Relaxed structures: amorphous C59Si25N10B6 at 3.062 g/cm³

A learned potential made each cell by melting and quenching, and DFT then relaxed it at 0 K.

A cell of the glass, at a fixed density (6 B, 59 C, 10 N and 25 Si atoms), relaxed in r2SCAN+rVV10:
100
Lattice="9.569 0 0 0 9.569 0 0 0 9.569" pbc="T T T"
C 1.482 1.427 0.174
Si 4.033 1.552 0.338
C 7.669 7.113 0.324
Si 4.329 8.484 0.326
C 5.889 1.637 0.376
C 1.393 4.164 0.448
C 6.6 4.627 0.363
C 6.014 0.023 0.538
C 7.769 5.655 0.529
C 0.255 4.77 0.646
B 5.247 5.496 0.808
C 1.605 8.598 0.832
C 0.441 7.903 0.99
C 6.906 3.78 1.607
C 6.269 2.378 1.701
B 2.887 8.241 1.676
C 6.62 8.976 1.718
C 8.354 3.47 1.849
C 2.014 3.893 1.778
B 6.967 7.467 1.754
Si 1.864 2.022 1.872
Si 3.595 4.914 1.918
C 9.251 4.64 1.988
C 8.136 5.606 2.143
C 5.817 6.221 2.146
C 8.598 2.182 2.193
C 3.542 1.225 2.252
C 7.362 1.553 2.261
C 2.981 6.681 2.274
C 0.099 7.644 2.432
C 7.228 0.195 2.61
C 6.807 5.013 2.633
C 3.543 9.328 2.63
C 8.305 6.982 2.65
C 0.256 1.664 2.794
C 0.972 4.573 2.821
Si 4.915 2.362 2.993
Si 1.436 6.434 3.157
Si 0.085 9.444 3.325
Si 4.435 6.969 3.408
C 4.226 4.013 3.584
C 4.253 8.816 3.688
N 7.871 9.272 3.84
Si 0.359 3.287 3.943
Si 5.847 4.934 4.2
Si 7.762 7.469 4.267
C 6.004 1.73 4.36
N 6.241 6.763 4.681
N 0.891 9.494 4.825
Si 4.808 0.422 4.946
N 1.701 6.791 4.864
N 1.547 2.707 5.003
Si 7.287 0.772 5.168
Si 3.13 3.372 5.154
Si 3.261 6.265 5.39
B 5.502 2.59 5.538
Si 8.26 3.488 5.563
Si 0.853 8.018 5.65
Si 0.693 1.395 5.734
N 8.552 1.746 5.723
C 6.366 3.907 5.707
N 8.779 7.413 5.68
C 4.058 1.906 5.816
Si 5.746 7.54 6.115
C 6.081 9.326 6.178
N 4.057 7.459 6.405
C 2.956 4.73 6.471
C 9.104 4.435 6.903
Si 8.538 6.217 6.896
N 6.721 6.402 7.219
N 1.49 8.465 7.161
Si 5.942 4.681 7.287
C 1.259 1.263 7.442
Si 3.199 1.482 7.372
B 1.394 4.669 7.401
C 4.085 4.824 7.619
B 5.641 0.168 7.663
Si 3.088 8.142 7.653
C 0.896 9.456 8.067
C 4.103 0.07 8.242
C 1.336 6.063 8.167
C 8.468 3.981 8.321
C 3.815 6.009 8.51
C 9.507 6.464 8.5
C 7.985 0.224 8.608
C 7.96 1.668 8.585
C 0.912 2.277 8.578
C 8.992 2.573 8.607
Si 3.492 3.33 8.629
C 1.683 3.626 8.649
C 6.864 3.806 8.633
C 2.555 6.642 8.574
C 9.073 8.992 8.564
C 6.614 2.249 8.72
Si 6.444 7.34 8.691
C 6.612 9.21 8.744
C 8.89 5.178 9.231
C 4.839 6.73 9.258
C 1.473 0.087 9.442
C 9.062 7.661 9.387

A cell of the glass, at a fixed density (6 B, 59 C, 10 N and 25 Si atoms), relaxed in r2SCAN+rVV10:
100
Lattice="9.569 0 0 0 9.569 0 0 0 9.569" pbc="T T T"
C 6.736 1.649 0.096
N 7.199 5.018 0.185
N 4.558 6.317 0.187
C 8.494 7.839 0.306
C 0.875 1.063 0.393
Si 5.5 4.899 0.417
C 7.148 8.337 0.435
C 8.104 1.638 0.486
Si 2.922 5.998 0.604
Si 5.291 2.387 0.833
N 0.27 4.246 0.799
C 1.827 7.582 0.816
Si 4.507 9.11 1.142
C 3.771 1.489 1.191
Si 8.466 5.191 1.289
C 9.024 6.97 1.318
C 0.779 0.456 1.607
C 0.825 6.988 1.642
C 6.328 8.227 1.563
C 2.821 8.395 1.732
C 8.135 1.368 1.881
B 3.122 2.873 2.013
Si 1.296 3.637 2.077
C 5.435 4.357 2.155
C 9.125 0.435 2.291
C 1.903 9.471 2.406
C 3.132 5.452 2.475
C 5.954 2.821 2.596
C 3.989 4.161 2.6
C 7.262 2.062 2.827
C 6.702 7.511 2.777
N 7.911 4.88 2.88
Si 3.207 1.138 3.014
C 0.961 6.479 3.04
N 0.363 2.825 3.236
C 1.775 5.158 3.169
Si 6.309 5.632 3.202
Si 3.41 7.271 3.162
Si 8.686 7.257 3.328
Si 8.366 3.384 3.533
C 9.226 9.196 3.51
C 1.211 8.976 3.684
C 5.381 2.905 3.984
C 4.239 3.649 4.015
C 1.607 7.517 3.951
C 6.309 8.11 4.091
B 7.117 1.243 4.175
C 4.62 8.214 4.301
C 3.99 0.105 4.497
C 8.412 0.324 4.594
C 1.967 4.722 4.687
C 6.947 9.342 4.694
Si 0.876 3.102 4.831
C 5.673 5.966 4.946
C 6.152 2.239 5.047
C 8.216 6.675 5.033
B 3.392 4.173 5.113
C 6.767 7.047 5.103
Si 2.15 0.18 5.157
N 8.778 3.735 5.284
C 1.473 7.175 5.327
B 4.511 7.169 5.487
C 1.461 5.766 5.738
C 9.224 0.668 5.827
Si 5.128 0.887 5.839
C 1.064 1.574 5.829
Si 9.188 5.436 5.993
Si 7.455 2.815 6.19
C 1.414 8.371 6.207
C 6.48 9.187 6.204
Si 5.624 5.065 6.501
B 6.593 7.682 6.483
C 0.106 8.976 6.542
C 3.931 4.369 6.558
C 8.354 1.359 6.887
C 3.757 7.195 6.937
Si 2.797 5.662 7.138
N 6.812 4.026 7.166
B 7.569 0.044 7.319
C 4.172 1.372 7.254
C 1.052 1.977 7.31
C 6.416 6.575 7.572
Si 2.502 8.425 7.647
C 8.914 8.692 7.62
N 9.213 5.058 7.732
Si 3.819 3.058 7.78
C 9.396 1.714 7.876
C 3.566 0.312 8.148
Si 7.558 5.243 8.123
C 1.976 2.81 8.164
Si 4.967 7.283 8.373
Si 0.912 4.294 8.746
N 2.216 5.405 8.741
C 9.44 8.116 8.821
Si 6.455 0.065 8.863
C 4.681 9.061 8.889
C 1.311 8.046 9.071
N 4.712 3.581 9.237
Si 2.521 1.369 9.321
C 9.273 1.504 9.295

A cell of the glass, at a fixed density (6 B, 59 C, 10 N and 25 Si atoms), relaxed in r2SCAN+rVV10:
100
Lattice="9.569 0 0 0 9.569 0 0 0 9.569" pbc="T T T"
C 6.095 8.552 0.082
C 5.972 1.384 0.154
C 4.35 6.712 0.34
C 4.136 5.142 0.425
C 3.805 9.223 0.401
Si 2.549 4.102 0.46
C 3.572 2.535 0.646
C 5.271 0.08 0.746
Si 2.572 1.06 0.775
C 9.045 9.543 0.919
B 8.707 1.427 1.096
B 6.16 2.668 1.141
C 3.707 7.889 1.22
N 7.04 3.808 1.335
C 9.003 5.549 1.327
Si 1.867 7.705 1.366
Si 7.81 6.91 1.507
C 4.661 2.904 1.698
B 8.396 4.157 1.728
C 8.374 8.554 1.838
C 4.538 4.414 1.853
C 2.14 4.607 2.126
C 5.233 9.538 2.279
Si 0.98 5.961 2.424
C 1.697 1.339 2.45
C 8.004 1.478 2.547
Si 6.15 4.868 2.472
C 4.242 8.319 2.526
N 6.527 6.546 2.564
Si 0.596 9.304 2.622
C 3.456 4.886 2.709
Si 7.075 9.48 2.806
Si 1.292 3.199 2.936
C 9.029 3.599 3.05
Si 4.529 1.568 3.076
C 2.755 1.235 3.463
C 8.547 2.275 3.521
C 3.953 5.672 3.725
Si 3.251 7.344 3.789
N 6.545 4.32 4.093
C 1.388 6.207 4.21
Si 6.786 7.098 4.243
Si 8.226 4.678 4.415
N 6.721 8.788 4.375
N 8.296 6.404 4.454
C 1.883 3.648 4.575
C 0.336 9.011 4.589
N 5.225 1.537 4.708
C 2.388 1.316 4.841
C 8.816 1.854 4.889
Si 5.193 5.041 4.876
C 1.531 4.926 4.992
Si 0.111 7.2 5.081
N 3.68 8.441 5.113
Si 5.332 9.465 5.103
C 9.151 0.509 5.318
C 2.068 2.526 5.43
N 5.752 6.539 5.509
Si 2.075 9.286 5.766
C 8.864 2.676 6.015
N 4.429 4.015 5.964
C 8.947 4.114 6.036
Si 4.975 2.418 6.196
C 0.848 4.901 6.301
Si 4.567 7.446 6.302
C 9.063 0.471 6.714
C 0.362 6.283 6.715
C 1.922 2.604 6.836
N 5.303 9.015 6.774
C 8.147 4.685 7.11
C 3.382 6.523 7.248
C 8.787 1.856 7.266
C 6.452 2.764 7.303
Si 3.59 4.711 7.307
C 3.892 1.419 7.434
B 1.602 3.983 7.409
Si 1.653 7.467 7.378
C 6.967 4.145 7.484
C 9.167 8.839 7.459
C 4.357 0.027 7.607
C 2.353 1.443 7.562
C 8.729 5.942 7.629
C 7.376 1.766 7.736
C 7.969 8.261 8.066
C 7.766 6.901 8.157
B 6.142 4.977 8.412
B 3.787 7.256 8.534
C 3.773 8.784 8.548
C 6.965 0.905 8.768
C 1.56 1.066 8.805
Si 4.766 2.543 8.78
C 4.783 4.452 8.79
C 6.616 6.365 8.811
C 7.079 9.065 8.807
C 1.078 4.054 8.929
Si 0.167 2.349 9.016
Si 0.486 9.06 9.038
Si 0.226 5.693 9.215
C 1.21 7.336 9.222
C 5.742 7.19 9.547

A cell of the glass, at a fixed density (6 B, 59 C, 10 N and 25 Si atoms), relaxed in r2SCAN+rVV10:
100
Lattice="9.569 0 0 0 9.569 0 0 0 9.569" pbc="T T T"
Si 0.826 0.642 0.347
C 5.321 3.087 0.27
C 7.391 7.753 0.275
Si 5.911 4.876 0.392
C 2.969 2.577 0.463
C 2.565 1.291 0.658
C 9.267 2.059 0.704
C 0.973 4.938 0.662
B 7.509 9.359 0.704
C 6.061 1.892 0.91
C 7.719 4.695 0.887
B 9.032 5.776 0.906
C 4.15 2.938 1.289
Si 4.071 8.442 1.371
N 4.898 5.602 1.597
Si 1.163 7.64 1.569
C 3.505 0.62 1.687
C 4.735 1.591 1.832
C 1.696 4.59 1.787
C 8.493 1.815 1.918
C 0.39 9.332 1.891
C 8.43 0.269 1.991
C 7.252 3.889 1.99
Si 6.816 7.249 2.036
C 7.127 2.416 2.051
Si 3.557 4.576 2.15
N 2.805 7.525 2.186
N 5.614 8.469 2.154
C 9.373 6.54 2.389
C 5.882 5.827 2.784
C 6.502 4.489 3.008
C 0.943 4.396 3.061
C 2.908 0.454 3.24
C 5.232 1.413 3.24
C 8.321 7.373 3.181
Si 1.168 0.779 3.264
Si 0.06 2.719 3.323
C 9.499 5.374 3.253
C 6.476 2.206 3.437
Si 8.484 9.112 3.679
Si 5.527 9.194 3.694
Si 2.885 8.133 3.782
C 6.116 3.501 3.918
C 3.507 4.948 3.988
Si 3.775 1.742 4.28
C 8.625 5.334 4.311
Si 4.926 6.162 4.4
C 8.026 6.59 4.388
Si 1.787 5.419 4.586
C 4.481 7.971 4.637
N 1.648 7.213 4.666
N 7.011 9.377 4.676
C 0.289 0.207 4.818
C 3.823 3.64 4.76
C 8.742 2.737 5.044
C 5.347 3.612 5.202
Si 7.242 1.579 5.312
C 8.337 4.461 5.467
C 7.305 6.792 5.533
B 0.133 1.572 5.703
C 5.557 5.025 5.777
Si 1.114 8.386 5.831
C 4.493 1.214 5.895
C 5.666 2.267 6.084
C 7.027 5.379 6.106
Si 4.331 8.914 6.242
Si 2.836 3.42 6.317
C 1.373 4.639 6.304
Si 7.118 8.481 6.282
C 3.188 1.69 6.404
B 9.315 4.469 6.685
C 2.605 8.864 6.943
B 2.217 0.791 6.987
C 0.822 1.471 7.112
N 9.479 8.212 7.053
C 7.58 0.583 7.158
N 5.642 8.271 7.153
Si 4.497 5.321 7.364
C 5.82 2.261 7.583
C 7.151 5.364 7.575
B 1.687 5.576 7.637
N 3.091 6.247 7.574
Si 9.232 0.226 7.854
Si 0.584 3.099 7.889
C 3.792 3.697 8.032
C 8.324 4.769 8.002
C 6.696 1.226 8.161
Si 0.319 7.045 8.28
C 4.956 2.905 8.406
C 5.973 5.743 8.369
Si 2.905 7.741 8.382
Si 5.838 7.591 8.71
C 1.609 4.568 8.935
C 2.718 3.637 9.001
C 9.029 2.932 9.288
C 8.291 4.095 9.267
N 4.303 8.022 9.338
N 1.537 7.715 9.421
C 6.71 0.926 9.53
C 8.561 6.922 9.471

A cell of the glass, at a fixed density (6 B, 59 C, 10 N and 25 Si atoms), relaxed in r2SCAN+rVV10:
100
Lattice="9.569 0 0 0 9.569 0 0 0 9.569" pbc="T T T"
C 7.674 0.106 0.093
C 5.467 6.424 0.134
C 0.503 3.45 0.366
C 1.596 5.895 0.366
C 1.744 4.406 0.509
Si 5.872 4.669 0.562
Si 4.012 0.438 0.658
C 2.712 1.761 0.682
C 6.771 2.249 0.695
Si 7.94 6.993 0.692
C 8.525 8.766 0.658
C 1.174 1.169 1.005
C 7.302 3.534 1.055
C 7.162 0.968 1.216
C 0.297 2.272 1.204
C 6.154 7.186 1.308
C 2.869 4.049 1.437
C 5.868 0.346 1.607
C 3.311 2.746 1.641
B 1.016 6.459 1.7
C 0.866 9.451 1.743
C 5.7 8.52 1.782
C 3.662 5.128 1.928
C 9.054 6.676 2.146
C 8.962 9.194 2.055
C 5.087 4.845 2.258
C 3.425 9.208 2.282
C 8.134 0.877 2.437
C 8.948 2.243 2.426
C 7.866 3.452 2.447
C 4.503 2.511 2.474
B 5.727 6.251 2.602
B 3.311 6.343 2.732
C 4.626 8.407 2.723
C 5.233 1.217 2.796
C 5.315 3.57 2.843
C 1.891 6.785 2.896
C 8.777 7.929 2.873
Si 8.745 5.081 3.007
Si 1.852 8.582 2.964
C 4.352 0.169 3.351
C 4.458 7.117 3.408
C 6.607 3.165 3.478
N 0.67 4.453 3.522
C 7.402 0.754 3.766
C 6.269 1.711 3.857
Si 0.361 2.833 3.959
Si 6.665 6.646 4.12
C 8.126 7.992 4.079
Si 1.585 5.695 4.338
N 1.309 9.01 4.525
N 1.866 2.342 4.588
N 7.927 5.45 4.556
C 7.628 9.279 4.604
C 4.041 0.193 4.818
Si 7.284 3.936 5.026
Si 2.245 0.728 5.052
N 2.913 5.008 5.215
Si 4.355 7.874 5.189
N 8.728 2.939 5.292
Si 5.125 1.521 5.481
Si 8.603 6.792 5.552
C 5.978 7.108 5.718
Si 2.54 3.458 5.76
C 0.715 6.409 5.81
C 7.399 9.097 6.011
Si 1.473 8.254 6.319
N 6.329 4.338 6.358
C 3.142 7.447 6.446
N 3.821 2.484 6.484
C 7.258 7.675 6.468
B 2.821 5.852 6.641
N 1.747 0.547 6.653
Si 9.364 3.025 6.84
C 6.223 1.496 6.892
C 7.175 0.414 7.023
C 1.243 5.568 7.027
Si 5.448 5.759 6.962
C 1.297 3.95 7.262
Si 6.579 3.128 7.532
Si 2.926 1.151 7.637
C 3.786 5.239 7.72
N 8.216 3.114 8.014
Si 3.879 3.509 8.047
B 6.87 7.849 7.966
Si 3.982 7.881 8.045
C 0.772 8.157 8.017
B 5.634 0.822 8.342
C 5.728 6.939 8.341
C 4.19 0.083 8.414
C 7.014 9.391 8.411
Si 0.552 6.424 8.501
C 1.544 3.477 8.821
C 2.583 2.417 8.881
C 5.419 3.418 8.872
C 8.41 5.912 8.933
C 5.769 2.079 9.367
Si 8.495 4.192 9.352
Si 0.629 9.162 9.402
Si 3.492 6.226 9.507
